Relaxed crystal structures

Zn2Ta2O7 (C2/m), relaxed in r2SCAN+rVV10:
{"group": "C2/m", "cell": {"a": 6.723, "b": 8.424, "c": 5.311, "beta": 103.84}, "sites": [["Zn", "4g", 0, 0.3133, 0], ["Ta", "4i", 0.2506, 0, 0.3998], ["O", "2c", 0, 0, 0.5], ["O", "4i", 0.4528, 0, 0.7282], ["O", "8j", 0.2148, 0.1837, 0.2097]]}

Li2Mo2O7 (Cmc21), relaxed in r2SCAN+rVV10:
{"group": "Cmc2_1", "cell": {"a": 17.214, "b": 5.384, "c": 5.364}, "sites": [["Li", "4a", 0, 0.4806, 0.252], ["Li", "4a", 0, -0.033, 0.2], ["Mo", "8b", 0.1321, 0.2437, 0.011], ["O", "4a", 0, 0.2494, -0.0192], ["O", "8b", 0.2288, 0.2483, -0.0142], ["O", "8b", 0.1134, 0.4643, 0.2636], ["O", "8b", 0.113, 0.9564, 0.1876]]}

Li2Cr2O7 (P-1), relaxed in r2SCAN+rVV10:
{"group": "P-1", "cell": {"a": 6.471, "b": 7.566, "c": 7.458, "alpha": 62.81, "beta": 94.22, "gamma": 66.35}, "sites": [["Li", "2i", 1.1675, 0.5997, 0.1819], ["Li", "2i", 0.6218, 0.2666, 0.1769], ["Cr", "2i", 0.2169, 0.0992, 0.2773], ["Cr", "2i", 0.635, 0.6402, 0.2826], ["O", "2i", 0.4299, 0.9029, 0.2358], ["O", "2i", 0.2738, 0.3062, 0.2088], ["O", "2i", 0.7423, 0.4467, 0.5293], ["O", "2i", 0.7605, 0.0191, 0.4773], ["O", "2i", 0.5027, 0.5722, 0.1476], ["O", "2i", -0.0485, 0.1895, 0.1387], ["O", "2i", 0.8423, 0.6708, 0.1939]]}

Zn2V2O7 (P-1), no spin, relaxed in r2SCAN+rVV10:
{"group": "P-1", "cell": {"a": 5.695, "b": 7.344, "c": 7.355, "alpha": 85.92, "beta": 87.34, "gamma": 60.75}, "sites": [["Zn", "2i", 0.8002, 0.9276, 0.0889], ["Zn", "2i", 0.8713, 0.2845, 0.2694], ["V", "2i", 0.2759, 0.4397, 0.1611], ["V", "2i", 0.3771, 0.8024, 0.3127], ["O", "2i", 0.6323, 0.8496, 0.298], ["O", "2i", 0.0936, 0.403, 0.3264], ["O", "2i", 0.7282, 0.1813, 0.4737], ["O", "2i", 0.4813, 0.2138, 0.0609], ["O", "2i", 0.4836, 0.5344, 0.2544], ["O", "2i", 0.097, -0.01, 0.1805], ["O", "2i", 0.9191, 0.3542, -0.0109]]}

Mg2V2O7 (P-3), relaxed in r2SCAN+rVV10:
{"group": "P-3", "cell": {"a": 5.076, "c": 10.683}, "sites": [["Mg", "2d", "1/3", "2/3", 0.9793], ["Mg", "2d", "1/3", "2/3", 0.2846], ["V", "2c", 0, 0, 0.1759], ["V", "2d", "2/3", "1/3", 0.3682], ["O", "2d", "2/3", "1/3", 0.5213], ["O", "6g", 0.2916, 0.9664, 0.106], ["O", "6g", 0.3266, 0.2751, 0.3046]]}

Li2Cr2O7 (P-3), relaxed in r2SCAN+rVV10:
{"group": "P-3", "cell": {"a": 4.947, "c": 11.33}, "sites": [["Li", "2d", "1/3", "2/3", 0.9982], ["Li", "2d", "1/3", "2/3", 0.3477], ["Cr", "2c", 0, 0, 0.1615], ["Cr", "2d", "2/3", "1/3", 0.3439], ["O", "2d", "2/3", "1/3", 0.4847], ["O", "6g", 0.292, 0.9885, 0.1028], ["O", "6g", 0.3321, 0.2946, 0.2966]]}

Na2Cr2O7 (P-3), relaxed in r2SCAN+rVV10:
{"group": "P-3", "cell": {"a": 5.287, "c": 10.941}, "sites": [["Na", "2d", "1/3", "2/3", 0.9518], ["Na", "2d", "1/3", "2/3", 0.2837], ["Cr", "2c", 0, 0, 0.1755], ["Cr", "2d", "2/3", "1/3", 0.3622], ["O", "2d", "2/3", "1/3", 0.5074], ["O", "6g", 0.2272, 0.9152, 0.114], ["O", "6g", 0.3341, 0.2263, 0.3089]]}

Ni2V2O7 (P-3), relaxed in r2SCAN+rVV10:
{"group": "P-3", "cell": {"a": 4.93, "c": 11.168}, "sites": [["Ni", "2d", "1/3", "2/3", 0.9824], ["Ni", "2d", "1/3", "2/3", 0.2201], ["V", "2c", 0, 0, 0.1813], ["V", "2d", "2/3", "1/3", 0.3559], ["O", "2d", "2/3", "1/3", 0.4977], ["O", "6g", 0.3079, 0.9779, 0.1022], ["O", "6g", 0.3176, 0.2989, 0.295]]}

Ni2As2O7 (P-3), relaxed in r2SCAN+rVV10:
{"group": "P-3", "cell": {"a": 4.918, "c": 10.978}, "sites": [["Ni", "2d", "1/3", "2/3", 0.9786], ["Ni", "2d", "1/3", "2/3", 0.2225], ["As", "2c", 0, 0, 0.186], ["As", "2d", "2/3", "1/3", 0.3642], ["O", "2d", "2/3", "1/3", 0.5097], ["O", "6g", 0.3034, 0.971, 0.108], ["O", "6g", 0.3188, 0.2898, 0.2987]]}

Zn2As2O7 (P-3), relaxed in r2SCAN+rVV10:
{"group": "P-3", "cell": {"a": 4.992, "c": 10.768}, "sites": [["Zn", "2d", "1/3", "2/3", 0.9681], ["Zn", "2d", "1/3", "2/3", 0.2486], ["As", "2c", 0, 0, 0.1831], ["As", "2d", "2/3", "1/3", 0.3695], ["O", "2d", "2/3", "1/3", 0.5186], ["O", "6g", 0.2943, 0.9623, 0.1107], ["O", "6g", 0.321, 0.2777, 0.3043]]}

Zn2VO3(AsO4) (P-3), no spin, relaxed in r2SCAN+rVV10:
{"group": "P-3", "cell": {"a": 5.026, "c": 11.518}, "sites": [["Zn", "2d", "1/3", "2/3", 0.9993], ["Zn", "2d", "1/3", "2/3", 0.3549], ["V", "2c", 0, 0, 0.1624], ["As", "2d", "2/3", "1/3", 0.34], ["O", "2d", "2/3", "1/3", 0.4821], ["O", "6g", 0.3042, 0.9959, 0.0986], ["O", "6g", 0.3323, 0.3049, 0.2925]]}

Mg2As2O7 (P-3), relaxed in r2SCAN:
{"group": "P-3", "cell": {"a": 4.99, "c": 10.717}, "sites": [["Mg", "2d", "1/3", "2/3", 0.9739], ["Mg", "2d", "1/3", "2/3", 0.2456], ["As", "2c", 0, 0, 0.1835], ["As", "2d", "2/3", "1/3", 0.37], ["O", "2d", "2/3", "1/3", 0.5199], ["O", "6g", 0.2934, 0.9594, 0.1111], ["O", "6g", 0.3226, 0.2783, 0.3041]]}

Ni2V2O7 (P21/c), relaxed in r2SCAN+rVV10:
{"group": "P2_1/c", "cell": {"a": 6.468, "b": 8.215, "c": 9.262, "beta": 99.63}, "sites": [["Ni", "4e", 0.1461, 0.122, 0.4631], ["Ni", "4e", 0.3015, 0.1127, 0.1784], ["V", "4e", 0.1951, 0.0188, 0.8121], ["V", "4e", 0.3629, 0.7398, 0.0317], ["O", "4e", 0.0274, 0.0879, 0.2487], ["O", "4e", 0.145, 0.6193, 0.9913], ["O", "4e", 0.1665, 0.1318, 0.9604], ["O", "4e", 0.2583, 0.1426, 0.6789], ["O", "4e", 0.3169, 0.6253, 0.653], ["O", "4e", 0.4008, 0.6298, 0.3764], ["O", "4e", 0.4255, 0.1237, 0.3928]]}

Ni2V2O7 (C2/m), relaxed in r2SCAN+rVV10:
{"group": "C2/m", "cell": {"a": 6.198, "b": 8.481, "c": 4.917, "beta": 100.89}, "sites": [["Ni", "4g", 0, 0.3167, 0], ["V", "4i", 0.2504, 0, 0.3938], ["O", "2c", 0, 0, 0.5], ["O", "4i", 0.4184, 0, 0.7278], ["O", "8j", 0.2323, 0.1699, 0.2063]]}

Li2Cr2O7 (Pnma), relaxed in r2SCAN+rVV10:
{"group": "Pnma", "cell": {"a": 11.073, "b": 13.144, "c": 5.23}, "sites": [["Li", "8d", 0.1582, 0.5017, 0.6876], ["Cr", "8d", 0.0967, 0.3758, 0.2131], ["O", "8d", 0.0952, 0.3977, 0.9126], ["O", "8d", 0.1964, 0.4488, 0.3519], ["O", "8d", 0.9661, 0.3962, 0.3327], ["O", "4c", 0.1394, 0.25, 0.2682]]}
